Relaxed structures from a DFT study of interstitial W in SiC (P63mc); 4H polytype, neutral

They can include metastable forms, forms that only their symmetry keeps from distorting, and reference structures, such as a clean host or a free molecule. Many lattices were held, and may come from another functional.

A supercell with the defect (36 C, 36 Si and 1 W atoms), relaxed in r2SCAN:
73
Lattice="9.228 0 0 4.614 7.9917 0 0 0 10.0714" pbc="T T T"
Si 0.004 0.002 0.018
Si 3.069 0.002 0.019
Si 1.536 2.657 0.019
Si 9.228 5.328 0.007
Si 12.301 5.328 0.007
Si 10.764 7.989 0.007
C 4.702 2.716 1.808
C 7.598 2.715 1.808
C 6.151 5.223 1.808
C 10.764 2.688 1.92
C 9.228 5.328 1.896
C 12.301 5.328 1.896
C 7.71 7.979 1.92
C 10.764 7.989 1.896
C 13.819 7.978 1.92
Si 6.15 1.77 2.527
Si 3.29 1.9 2.482
Si 9.011 1.9 2.482
Si 4.608 4.442 2.527
Si 7.693 4.442 2.527
Si 10.764 4.45 2.544
Si 6.15 6.854 2.482
Si 9.236 7.098 2.544
Si 12.293 7.098 2.544
W 1.536 0.887 3.394
C 6.151 1.786 4.416
C 3.208 1.854 4.428
C 9.092 1.852 4.428
C 4.622 4.433 4.416
C 7.679 4.434 4.416
C 10.764 4.452 4.425
C 6.151 6.948 4.428
C 9.237 7.097 4.425
C 12.292 7.097 4.425
Si 6.15 0.007 5.041
Si 3.081 5.323 5.041
Si 9.22 5.323 5.041
Si 4.64 2.679 5.06
Si 7.661 2.679 5.06
Si 10.764 2.688 5.062
Si 6.15 5.295 5.06
Si 7.71 7.979 5.062
Si 13.819 7.978 5.062
C 0.002 0.001 6.934
C 3.071 0.001 6.934
C 6.151 0.001 6.928
C 1.536 2.659 6.934
C 4.622 2.668 6.94
C 7.68 2.669 6.94
C 3.076 5.326 6.928
C 6.149 5.317 6.94
C 9.224 5.326 6.928
Si 6.15 3.551 7.548
Si 1.536 0.887 7.553
Si 4.615 0.889 7.554
Si 7.686 0.889 7.554
Si 3.077 3.552 7.554
Si 9.224 3.553 7.554
Si 4.612 6.212 7.554
Si 7.688 6.212 7.554
Si 10.764 6.215 7.555
C 6.15 3.551 9.402
C 1.536 0.887 9.461
C 4.611 0.884 9.451
C 7.689 0.884 9.451
C 3.07 3.552 9.451
C 9.23 3.552 9.451
C 4.61 6.218 9.451
C 7.691 6.218 9.451
C 10.764 6.215 9.453
Si 4.629 2.673 10.015
Si 7.672 2.673 10.015
Si 6.151 5.308 10.015

A supercell with the defect (128 C, 128 Si and 1 W atoms), relaxed in r2SCAN:
257
Lattice="12.304 0 0 6.152 10.6556 0 0 0 20.1428" pbc="T T T"
Si 0.003 0.002 0.023
Si 3.072 0.002 0.021
Si 6.154 -0.001 0.004
Si 9.226 0 0.005
Si 1.538 2.659 0.021
Si 3.077 5.33 0.004
Si 12.303 5.329 0.004
Si 4.613 7.99 0.005
Si 10.767 7.99 0.004
Si 13.842 7.991 0.005
C 4.727 2.73 1.812
C 10.654 2.732 1.814
C 7.692 7.861 1.814
C 6.16 0.001 1.892
C 9.222 0.001 1.892
C 7.69 2.672 1.872
C 13.841 2.694 1.922
C 3.08 5.334 1.892
C 6.159 5.324 1.872
C 9.221 5.324 1.871
C 12.301 5.334 1.892
C 4.612 7.986 1.892
C 10.77 7.986 1.892
C 13.842 7.992 1.891
C 9.253 10.64 1.923
C 18.433 10.642 1.926
Si 6.19 1.778 2.521
Si 9.192 1.779 2.522
Si 3.306 1.909 2.483
Si 12.075 1.912 2.491
Si 7.69 4.44 2.52
Si 4.635 4.473 2.521
Si 10.747 4.474 2.522
Si 13.844 4.46 2.541
Si 6.136 7.071 2.522
Si 9.248 7.07 2.522
Si 12.307 7.106 2.525
Si 15.38 7.106 2.525
Si 7.693 9.501 2.493
Si 10.784 9.76 2.542
Si 13.844 9.767 2.525
Si 16.904 9.76 2.543
W 1.54 0.889 3.396
C 6.175 1.785 4.412
C 9.208 1.785 4.413
C 3.224 1.862 4.424
C 12.156 1.864 4.425
C 7.691 4.441 4.414
C 4.633 4.455 4.413
C 10.749 4.455 4.415
C 13.844 4.46 4.422
C 6.149 7.082 4.414
C 9.233 7.082 4.415
C 12.305 7.105 4.416
C 15.381 7.105 4.416
C 7.691 9.595 4.425
C 10.784 9.76 4.422
C 13.843 9.768 4.416
C 16.902 9.759 4.423
Si 6.158 0.006 5.039
Si 9.223 0.006 5.04
Si 7.69 2.668 5.045
Si 3.084 5.33 5.039
Si 6.155 5.326 5.045
Si 9.224 5.326 5.046
Si 12.297 5.33 5.04
Si 4.616 7.985 5.04
Si 10.764 7.985 5.04
Si 13.843 7.992 5.039
Si 4.661 2.691 5.059
Si 10.718 2.692 5.061
Si 13.842 2.693 5.058
Si 7.69 7.936 5.062
Si 9.252 10.641 5.058
Si 18.432 10.641 5.059
C 0.001 0 6.93
C 3.074 0.001 6.929
C 6.153 0.003 6.926
C 9.226 0.003 6.927
C 1.538 2.662 6.928
C 4.633 2.675 6.942
C 7.689 2.668 6.934
C 10.746 2.675 6.944
C 3.079 5.327 6.926
C 6.155 5.325 6.934
C 9.224 5.325 6.934
C 12.3 5.328 6.926
C 4.615 7.988 6.927
C 7.69 7.968 6.945
C 10.764 7.988 6.927
C 13.842 7.991 6.926
Si 1.537 0.887 7.543
Si 4.617 0.893 7.554
Si 7.689 0.89 7.559
Si 10.76 0.893 7.555
Si 3.083 3.551 7.554
Si 6.158 3.555 7.574
Si 9.219 3.555 7.574
Si 12.295 3.551 7.555
Si 4.616 6.213 7.559
Si 7.688 6.206 7.575
Si 10.762 6.213 7.559
Si 13.841 6.214 7.554
Si 6.154 8.871 7.555
Si 9.223 8.871 7.555
Si 12.302 8.88 7.554
Si 15.38 8.879 7.554
C 1.536 0.886 9.444
C 4.611 0.886 9.449
C 10.764 0.886 9.45
C 3.074 3.55 9.449
C 12.302 3.55 9.449
C 13.84 6.213 9.448
C 6.15 8.878 9.45
C 9.225 8.878 9.45
C 12.301 8.878 9.448
C 15.378 8.878 9.448
C 7.688 0.887 9.453
C 6.152 3.551 9.463
C 9.222 3.551 9.463
C 4.612 6.213 9.453
C 7.687 6.21 9.463
C 10.763 6.213 9.453
Si 0 0 10.07
Si 3.073 0 10.07
Si 1.537 2.661 10.07
Si 4.612 2.662 10.073
Si 7.688 2.662 10.081
Si 10.765 2.663 10.074
Si 3.074 5.326 10.072
Si 6.15 5.326 10.081
Si 9.227 5.327 10.081
Si 12.303 5.326 10.072
Si 4.613 7.991 10.072
Si 7.689 7.991 10.074
Si 10.764 7.991 10.072
Si 13.841 7.99 10.07
Si 12.302 10.654 10.072
Si 15.379 10.654 10.072
C 0 0 11.959
C 3.075 0 11.959
C 9.228 -0.001 11.96
C 1.538 2.663 11.959
C 4.612 2.663 11.961
C 7.689 2.662 11.966
C 10.767 2.663 11.961
C 3.075 5.327 11.96
C 6.15 5.328 11.966
C 9.229 5.328 11.966
C 12.304 5.327 11.96
C 4.613 7.992 11.96
C 7.69 7.993 11.961
C 10.766 7.992 11.96
C 13.842 7.991 11.96
C 12.303 10.654 11.96
Si 3.076 1.776 12.589
Si 6.151 1.775 12.59
Si 9.23 1.775 12.59
Si 12.306 1.776 12.59
Si 4.613 4.439 12.59
Si 7.69 4.44 12.59
Si 10.768 4.439 12.59
Si 13.843 4.439 12.59
Si 6.152 7.106 12.59
Si 9.229 7.106 12.59
Si 12.305 7.104 12.59
Si 15.38 7.104 12.59
Si 7.691 9.769 12.59
Si 10.766 9.769 12.59
Si 13.843 9.768 12.59
Si 16.919 9.769 12.59
C 3.077 1.777 14.484
C 6.152 1.776 14.482
C 9.232 1.776 14.482
C 12.307 1.777 14.484
C 4.614 4.44 14.482
C 7.692 4.442 14.481
C 10.77 4.441 14.482
C 13.844 4.44 14.485
C 6.154 7.108 14.482
C 9.23 7.108 14.483
C 12.306 7.106 14.485
C 15.382 7.106 14.485
C 7.692 9.771 14.484
C 10.767 9.77 14.485
C 13.844 9.769 14.485
C 16.921 9.77 14.485
Si 0.002 0.002 15.108
Si 3.076 0.002 15.108
Si 6.153 0 15.106
Si 9.23 0.001 15.107
Si 1.539 2.664 15.108
Si 4.613 2.664 15.105
Si 7.691 2.662 15.097
Si 10.769 2.664 15.105
Si 3.076 5.328 15.106
Si 6.151 5.33 15.097
Si 9.231 5.33 15.097
Si 12.306 5.329 15.106
Si 4.615 7.993 15.107
Si 7.691 7.995 15.105
Si 10.767 7.993 15.106
Si 13.843 7.993 15.108
C 0.002 0.001 16.998
C 3.075 0.002 16.998
C 6.152 -0.001 16.995
C 9.229 0 16.995
C 1.539 2.662 16.998
C 4.613 2.664 16.994
C 7.691 2.661 16.979
C 10.768 2.664 16.994
C 3.076 5.328 16.995
C 6.149 5.33 16.979
C 9.231 5.33 16.979
C 12.306 5.328 16.995
C 4.614 7.993 16.995
C 7.691 7.994 16.994
C 10.767 7.993 16.995
C 13.843 7.992 16.997
Si 1.538 0.888 17.635
Si 4.613 0.885 17.625
Si 7.69 0.887 17.621
Si 10.766 0.885 17.626
Si 3.073 3.553 17.625
Si 6.158 3.555 17.602
Si 9.222 3.555 17.602
Si 12.307 3.553 17.625
Si 4.614 6.216 17.621
Si 7.69 6.209 17.602
Si 10.766 6.216 17.621
Si 13.842 6.216 17.627
Si 6.15 8.881 17.626
Si 9.23 8.881 17.625
Si 12.304 8.879 17.627
Si 15.379 8.879 17.628
C 1.536 0.887 19.537
C 4.612 0.886 19.522
C 7.689 0.887 19.516
C 10.765 0.886 19.523
C 3.074 3.551 19.522
C 6.165 3.559 19.484
C 9.213 3.558 19.484
C 12.304 3.551 19.522
C 4.613 6.214 19.516
C 7.688 6.199 19.484
C 10.764 6.214 19.516
C 13.841 6.215 19.522
C 6.15 8.88 19.523
C 9.228 8.88 19.522
C 12.303 8.878 19.522
C 15.379 8.879 19.523
Si 4.639 2.678 20.09
Si 7.69 2.667 20.126
Si 10.741 2.679 20.091
Si 6.154 5.326 20.126
Si 9.225 5.326 20.125
Si 7.69 7.963 20.091

A supercell with the defect (36 C, 36 Si and 1 W atoms), relaxed in HSE06 with r2SCAN's correction to the forces for the k-mesh:
73
Lattice="9.2062 0 0 4.6031 7.9728 0 0 0 10.0483" pbc="T T T"
Si 0.003 0.001 0.023
Si 3.059 0.001 0.023
Si 1.531 2.649 0.023
Si 9.204 5.314 0.008
Si 12.27 5.314 0.008
Si 10.737 7.969 0.008
C 4.694 2.71 1.804
C 7.58 2.709 1.804
C 6.138 5.209 1.804
C 10.74 2.678 1.922
C 9.208 5.316 1.893
C 12.273 5.316 1.893
C 7.69 7.962 1.922
C 10.741 7.97 1.893
C 13.792 7.962 1.922
Si 6.14 1.768 2.523
Si 3.288 1.899 2.48
Si 8.992 1.899 2.48
Si 4.601 4.434 2.523
Si 7.679 4.434 2.523
Si 10.743 4.441 2.54
Si 6.14 6.838 2.48
Si 9.217 7.084 2.54
Si 12.269 7.084 2.54
W 1.534 0.886 3.378
C 6.144 1.789 4.407
C 3.203 1.853 4.419
C 9.083 1.851 4.42
C 4.619 4.429 4.407
C 7.668 4.43 4.407
C 10.746 4.448 4.416
C 6.144 6.944 4.42
C 9.223 7.087 4.416
C 12.27 7.086 4.416
Si 6.14 0.011 5.03
Si 4.632 2.675 5.049
Si 7.649 2.676 5.049
Si 10.743 2.686 5.049
Si 3.078 5.314 5.03
Si 6.14 5.289 5.049
Si 9.202 5.315 5.03
Si 7.697 7.964 5.049
Si 13.79 7.963 5.049
C 0.004 0.002 6.918
C 3.065 0.002 6.918
C 6.138 0.002 6.913
C 1.535 2.653 6.918
C 4.613 2.662 6.926
C 7.664 2.663 6.926
C 3.071 5.314 6.913
C 6.137 5.305 6.926
C 9.205 5.314 6.913
Si 1.532 0.883 7.538
Si 4.603 0.884 7.538
Si 7.668 0.885 7.538
Si 3.069 3.542 7.538
Si 6.135 3.541 7.531
Si 9.202 3.542 7.539
Si 4.601 6.197 7.539
Si 7.669 6.197 7.538
Si 10.738 6.199 7.539
C 1.528 0.881 9.441
C 4.595 0.876 9.431
C 7.667 0.876 9.431
C 3.058 3.539 9.431
C 6.131 3.538 9.38
C 9.205 3.539 9.431
C 4.594 6.2 9.431
C 7.669 6.2 9.431
C 10.734 6.196 9.432
Si 4.616 2.665 9.992
Si 7.652 2.665 9.992
Si 6.134 5.294 9.992

A supercell with the defect (36 C, 36 Si and 1 W atoms), relaxed in PBEsol with r2SCAN's correction to the forces for the k-mesh:
73
Lattice="9.2371 0 0 4.6185 7.9995 0 0 0 10.0796" pbc="T T T"
Si 0.003 0.002 0.027
Si 3.068 0.002 0.027
Si 1.536 2.655 0.027
Si 9.235 5.332 0.01
Si 12.31 5.332 0.009
Si 10.773 7.995 0.009
C 4.716 2.723 1.802
C 7.599 2.723 1.802
C 6.158 5.218 1.801
C 10.776 2.678 1.938
C 9.24 5.334 1.9
C 12.313 5.334 1.9
C 7.709 7.992 1.938
C 10.777 7.996 1.9
C 13.844 7.992 1.938
Si 6.161 1.772 2.531
Si 3.307 1.909 2.485
Si 9.015 1.911 2.484
Si 4.615 4.449 2.531
Si 7.706 4.449 2.532
Si 6.161 6.852 2.483
Si 10.78 4.455 2.551
Si 9.247 7.108 2.551
Si 12.312 7.108 2.55
W 1.54 0.888 3.399
C 6.165 1.795 4.42
C 3.213 1.859 4.427
C 9.115 1.861 4.423
C 4.634 4.444 4.421
C 7.693 4.444 4.423
C 10.783 4.465 4.431
C 6.167 6.967 4.423
C 9.256 7.11 4.431
C 12.311 7.11 4.431
Si 6.162 0.012 5.047
Si 3.09 5.333 5.047
Si 9.232 5.332 5.048
Si 4.648 2.684 5.065
Si 7.675 2.685 5.066
Si 10.779 2.701 5.065
Si 6.16 5.307 5.066
Si 7.727 7.988 5.065
Si 13.835 7.989 5.064
C 0.005 0.002 6.939
C 3.075 0.002 6.94
C 6.159 0.002 6.936
C 1.54 2.662 6.939
C 4.627 2.669 6.947
C 7.691 2.671 6.947
C 3.081 5.331 6.936
C 6.157 5.325 6.947
C 9.235 5.332 6.936
Si 1.538 0.887 7.56
Si 4.618 0.887 7.562
Si 7.694 0.887 7.562
Si 3.079 3.554 7.562
Si 6.156 3.552 7.55
Si 9.234 3.554 7.562
Si 4.616 6.218 7.562
Si 7.695 6.217 7.562
Si 10.775 6.219 7.563
C 6.151 3.55 9.403
C 1.533 0.883 9.47
C 4.609 0.878 9.462
C 7.694 0.878 9.461
C 3.065 3.55 9.461
C 9.236 3.55 9.462
C 4.608 6.222 9.462
C 7.694 6.221 9.462
C 10.769 6.216 9.462
Si 4.632 2.674 10.018
Si 7.676 2.674 10.018
Si 6.154 5.31 10.018
